Relaxed structures: I-4 BAsO4(100) on P4/nmm BaHI(001)

3 cells of BAsO4(100) on 4 of BaHI(001), with [001] along [110]; the film is strained by −0.1% and −2.0% in the plane and +1.7% along its normal. The learned potential PET-MAD placed the film on the substrate, for up to three pairs of terminations. DFT then relaxed up to 6 Å on each side of the interface, with the rest of the substrate held and the rest of the film rigid, and the same atoms of each slab alone.

The interface (27 As, 27 B, 24 Ba, 24 H, 24 I and 108 O atoms), relaxed in r2SCAN+rVV10:
234
Lattice="4.7147 4.7147 0 -9.4294 9.4294 0 0 0 57.6" pbc="T T F"
I -2.358 4.715 7.016
I 2.357 4.715 7.016
I -7.072 9.429 7.016
I -2.358 9.429 7.016
Ba 0 2.358 8.428
Ba -4.715 7.073 8.428
Ba 0 7.073 8.428
Ba -4.715 11.787 8.428
H 0 -0.001 9.727
H 2.351 2.355 9.727
H -4.715 4.714 9.727
H 0 4.714 9.727
H -2.364 7.069 9.727
H 2.351 7.069 9.727
H -4.715 9.429 9.727
H -2.364 11.784 9.727
Ba -2.362 4.716 11.052
Ba 2.353 4.716 11.052
Ba -7.077 9.431 11.052
Ba -2.362 9.431 11.052
I 0 2.357 12.321
I -4.715 7.072 12.321
I 0 7.072 12.321
I -4.715 11.787 12.321
I -2.357 4.715 14.763
I 2.357 4.715 14.763
I -7.072 9.429 14.763
I -2.357 9.429 14.763
Ba 0 2.357 16.06
Ba -4.715 7.072 16.06
Ba 0 7.072 16.06
Ba -4.715 11.787 16.06
H 0 0 17.392
H -2.357 2.357 17.392
H 2.357 2.357 17.392
H -4.715 4.715 17.392
H 0 4.715 17.392
H -7.072 7.072 17.392
H -2.357 7.072 17.392
H -4.715 9.429 17.392
Ba -2.357 4.715 18.724
Ba 2.357 4.715 18.724
Ba -7.072 9.429 18.724
Ba -2.357 9.429 18.724
I 0 2.357 20.02
I -4.715 7.072 20.02
I 0 7.072 20.02
I -4.715 11.787 20.02
I -2.357 4.715 22.463
I 2.357 4.715 22.463
I -7.072 9.429 22.463
I -2.357 9.429 22.463
Ba -0.005 7.072 23.692
Ba -4.711 11.781 23.714
Ba 0.002 2.373 23.77
Ba -4.711 7.06 23.769
H -4.715 9.447 25.049
H -7.021 11.786 25.041
H -2.385 11.777 25.049
H -4.702 14.11 25.05
H -0.011 4.79 25.055
H -2.313 7.054 25.067
H 2.294 7.094 25.069
H 0.003 9.368 25.07
Ba 2.367 4.735 26.299
Ba -2.357 9.412 26.324
Ba -2.38 4.721 26.445
Ba -7.06 9.408 26.388
I 0.035 2.408 27.421
I -4.724 7.051 27.518
I -4.706 11.763 27.813
I -0.039 7.045 27.974
O -3.175 4.998 29.936
O -6.57 8.307 29.902
O -0.094 1.64 30.366
O -3.418 7.759 30.623
O -0.256 4.524 30.687
O -6.585 10.983 30.698
As -3.041 6.125 31.064
As -6.3 9.331 31.098
As 0.065 2.929 31.289
B -0.333 5.578 31.56
B -3.544 8.74 31.565
B -6.642 11.934 31.669
O -1.439 6.337 31.772
O -4.674 9.453 31.792
O 1.67 3.207 31.987
O 0.791 5.869 32.332
O -2.413 9.033 32.325
O -5.477 12.198 32.376
O -4.021 6.13 32.491
O -7.221 9.318 32.559
O -0.943 3.051 32.681
O 0.684 8.514 32.792
O -2.481 11.689 32.8
O 3.777 5.404 32.864
B -4.146 5.094 33.479
B -7.3 8.255 33.521
B -1.058 1.954 33.599
As 0.899 7.045 33.568
As -2.239 10.208 33.551
As -5.357 13.369 33.61
O -0.714 9.962 34.207
O 2.377 6.788 34.322
O -3.843 13.115 34.291
O -3.112 5.108 34.545
O 0.001 1.925 34.623
O -6.238 8.251 34.552
O 2.931 3.795 34.834
O -0.245 6.925 34.797
O -3.35 10.081 34.809
O -0.119 4.596 35.074
O -3.267 7.74 35.071
O -6.411 10.884 35.073
As 0.127 3.102 35.815
B -0.267 5.855 35.808
As -3.021 6.236 35.795
B -3.405 8.997 35.808
As -6.161 9.383 35.8
B -6.55 12.14 35.815
O 1.623 2.867 36.533
O -1.52 6.011 36.533
O -4.663 9.154 36.533
O 0.797 5.884 36.819
O -2.346 9.027 36.819
O -5.489 12.171 36.819
O -0.98 3.003 37.071
O -4.123 6.146 37.071
O -7.266 9.29 37.071
O 3.824 5.388 37.32
O 0.681 8.531 37.32
O -2.462 11.674 37.32
B -1.043 1.928 38.063
B -4.186 5.071 38.063
As 0.91 7.028 38.058
B -7.329 8.214 38.063
As -2.234 10.171 38.058
As -5.377 13.314 38.058
O 2.409 6.796 38.794
O -0.734 9.939 38.794
O -3.877 13.082 38.794
O 0.012 1.955 39.079
O -3.131 5.098 39.079
O -6.275 8.242 39.079
O 2.949 3.789 39.331
O -0.194 6.932 39.331
O -3.337 10.075 39.331
O -0.105 4.602 39.58
O -3.248 7.745 39.58
O -6.391 10.888 39.58
As 0.124 3.099 40.318
B -0.257 5.856 40.324
As -3.019 6.242 40.318
B -3.401 9 40.324
As -6.162 9.385 40.318
B -6.544 12.143 40.324
O 1.623 2.867 41.054
O -1.52 6.011 41.054
O -4.663 9.154 41.054
O 0.797 5.884 41.34
O -2.346 9.027 41.34
O -5.489 12.171 41.34
O -0.98 3.003 41.592
O -4.123 6.146 41.592
O -7.266 9.29 41.592
O 3.824 5.388 41.84
O 0.681 8.531 41.84
O -2.462 11.674 41.84
B -1.043 1.928 42.584
B -4.186 5.071 42.584
As 0.91 7.028 42.579
B -7.329 8.214 42.584
As -2.234 10.171 42.579
As -5.377 13.314 42.579
O 2.409 6.796 43.314
O -0.734 9.939 43.314
O -3.877 13.082 43.314
O 0.012 1.955 43.6
O -3.131 5.098 43.6
O -6.275 8.242 43.6
O 2.949 3.789 43.852
O -0.194 6.932 43.852
O -3.337 10.075 43.852
O -0.105 4.602 44.101
O -3.248 7.745 44.101
O -6.391 10.888 44.101
As 0.124 3.099 44.839
B -0.257 5.856 44.844
As -3.019 6.242 44.839
B -3.401 9 44.844
As -6.162 9.385 44.839
B -6.544 12.143 44.844
O 1.626 2.856 45.57
O -1.517 5.999 45.57
O -4.66 9.142 45.57
O 0.814 5.885 45.855
O -2.33 9.028 45.855
O -5.473 12.171 45.855
O -1.007 3.005 46.089
O -4.15 6.148 46.089
O -7.293 9.291 46.089
O 3.843 5.395 46.395
O 0.7 8.538 46.395
O -2.443 11.681 46.395
B -1.011 1.955 47.124
B -4.154 5.098 47.124
As 0.947 7.026 47.084
B -7.297 8.241 47.124
As -2.196 10.169 47.084
As -5.34 13.312 47.084
O 2.424 6.784 47.84
O -0.719 9.927 47.84
O -3.862 13.07 47.84
O 0.048 2.066 48.099
O -3.095 5.209 48.099
O -6.238 8.352 48.099
O 2.915 3.751 48.323
O -0.228 6.894 48.323
O -3.371 10.037 48.323
O 0.165 4.634 48.852
O -2.978 7.777 48.852
O -6.122 10.92 48.852
B 2.608 2.629 49.078
B -0.535 5.772 49.078
B -3.678 8.915 49.078
As -0.03 3.012 49.538
As -3.173 6.155 49.538
As -6.316 9.298 49.538
O 1.62 2.744 50.019
O -1.523 5.887 50.019
O -4.666 9.03 50.019
O -1.179 2.81 50.627
O -4.323 5.953 50.627
O -7.466 9.096 50.627

The strained slab of I-4 BAsO4(100) alone (27 As, 27 B and 108 O atoms), relaxed in r2SCAN+rVV10:
162
Lattice="4.7147 4.7147 0 -9.4294 9.4294 0 0 0 34.56" pbc="T T F"
O -0.158 1.807 6.984
O -3.301 4.951 6.984
O -6.444 8.094 6.984
O -0.27 4.584 7.606
O -3.414 7.727 7.605
O -6.557 10.871 7.605
As 0.034 2.945 8.082
As -3.109 6.088 8.083
As -6.252 9.232 8.083
B -0.374 5.569 8.546
B -3.517 8.713 8.546
B -6.66 11.856 8.546
O 1.645 3.145 8.793
O -1.497 6.287 8.793
O -4.641 9.431 8.794
O 0.763 5.862 9.298
O -2.381 9.006 9.298
O -5.524 12.149 9.298
O -0.928 2.998 9.517
O -4.072 6.142 9.517
O -7.215 9.284 9.517
O 3.798 5.37 9.766
O 0.655 8.513 9.766
O -2.488 11.656 9.766
B -1.034 1.938 10.479
B -4.178 5.081 10.479
As 0.898 7.04 10.526
B -7.321 8.224 10.48
As -2.245 10.184 10.526
As -5.389 13.327 10.526
O 2.406 6.79 11.219
O -0.737 9.933 11.22
O -3.881 13.076 11.22
O 0.014 1.937 11.524
O -3.129 5.08 11.524
O -6.272 8.224 11.524
O 2.91 3.775 11.766
O -0.233 6.919 11.766
O -3.376 10.062 11.766
O -0.138 4.582 12.028
O -3.281 7.725 12.028
O -6.424 10.868 12.027
As 0.11 3.081 12.757
B -0.279 5.84 12.765
As -3.033 6.225 12.757
B -3.422 8.983 12.765
As -6.176 9.368 12.757
B -6.565 12.125 12.765
O 1.609 2.854 13.488
O -1.534 5.997 13.488
O -4.678 9.141 13.488
O 0.783 5.871 13.774
O -2.36 9.014 13.774
O -5.503 12.158 13.774
O -0.994 2.99 14.025
O -4.138 6.133 14.025
O -7.281 9.277 14.025
O 3.809 5.375 14.274
O 0.666 8.518 14.274
O -2.477 11.661 14.274
B -1.058 1.915 15.018
B -4.201 5.058 15.018
As 0.895 7.015 15.013
B -7.344 8.201 15.018
As -2.248 10.158 15.013
As -5.391 13.301 15.013
O 2.394 6.783 15.748
O -0.749 9.926 15.748
O -3.892 13.069 15.748
O -0.003 1.942 16.034
O -3.146 5.085 16.034
O -6.289 8.229 16.034
O 2.934 3.776 16.286
O -0.209 6.919 16.286
O -3.352 10.062 16.286
O -0.119 4.589 16.535
O -3.263 7.732 16.535
O -6.406 10.875 16.535
As 0.109 3.086 17.273
B -0.272 5.843 17.278
As -3.034 6.229 17.273
B -3.415 8.987 17.278
As -6.177 9.372 17.273
B -6.558 12.13 17.278
O 1.609 2.854 18.008
O -1.534 5.997 18.008
O -4.678 9.141 18.008
O 0.783 5.871 18.294
O -2.36 9.014 18.294
O -5.503 12.158 18.294
O -0.994 2.99 18.546
O -4.138 6.133 18.546
O -7.281 9.277 18.546
O 3.809 5.375 18.795
O 0.666 8.518 18.795
O -2.477 11.661 18.795
B -1.058 1.915 19.538
B -4.201 5.058 19.538
As 0.895 7.015 19.533
B -7.344 8.201 19.538
As -2.248 10.158 19.533
As -5.391 13.301 19.533
O 2.394 6.783 20.269
O -0.749 9.926 20.269
O -3.892 13.069 20.269
O -0.003 1.942 20.554
O -3.146 5.085 20.554
O -6.289 8.229 20.554
O 2.934 3.776 20.806
O -0.209 6.919 20.806
O -3.352 10.062 20.806
O -0.119 4.589 21.055
O -3.263 7.732 21.055
O -6.406 10.875 21.055
As 0.109 3.086 21.794
B -0.272 5.843 21.799
As -3.034 6.229 21.794
B -3.415 8.987 21.799
As -6.177 9.372 21.794
B -6.558 12.13 21.799
O 1.612 2.843 22.524
O -1.532 5.986 22.524
O -4.675 9.129 22.524
O 0.799 5.872 22.81
O -2.344 9.015 22.81
O -5.487 12.158 22.81
O -1.022 2.992 23.043
O -4.165 6.135 23.043
O -7.308 9.278 23.043
O 3.829 5.382 23.349
O 0.686 8.525 23.349
O -2.458 11.668 23.349
As 0.932 7.013 24.039
As -2.211 10.156 24.039
As -5.354 13.299 24.039
B -1.025 1.942 24.078
B -4.168 5.085 24.078
B -7.312 8.228 24.078
O 2.409 6.771 24.794
O -0.734 9.914 24.794
O -3.877 13.057 24.794
O 0.033 2.053 25.054
O -3.11 5.196 25.054
O -6.253 8.339 25.054
O 2.9 3.738 25.278
O -0.243 6.881 25.278
O -3.386 10.024 25.278
O 0.15 4.621 25.807
O -2.993 7.764 25.807
O -6.136 10.907 25.807
B 2.593 2.616 26.033
B -0.55 5.759 26.033
B -3.693 8.902 26.033
As -0.044 2.999 26.492
As -3.188 6.142 26.492
As -6.331 9.285 26.492
O 1.605 2.731 26.974
O -1.538 5.874 26.974
O -4.681 9.017 26.974
O -1.194 2.797 27.582
O -4.337 5.94 27.582
O -7.48 9.083 27.582
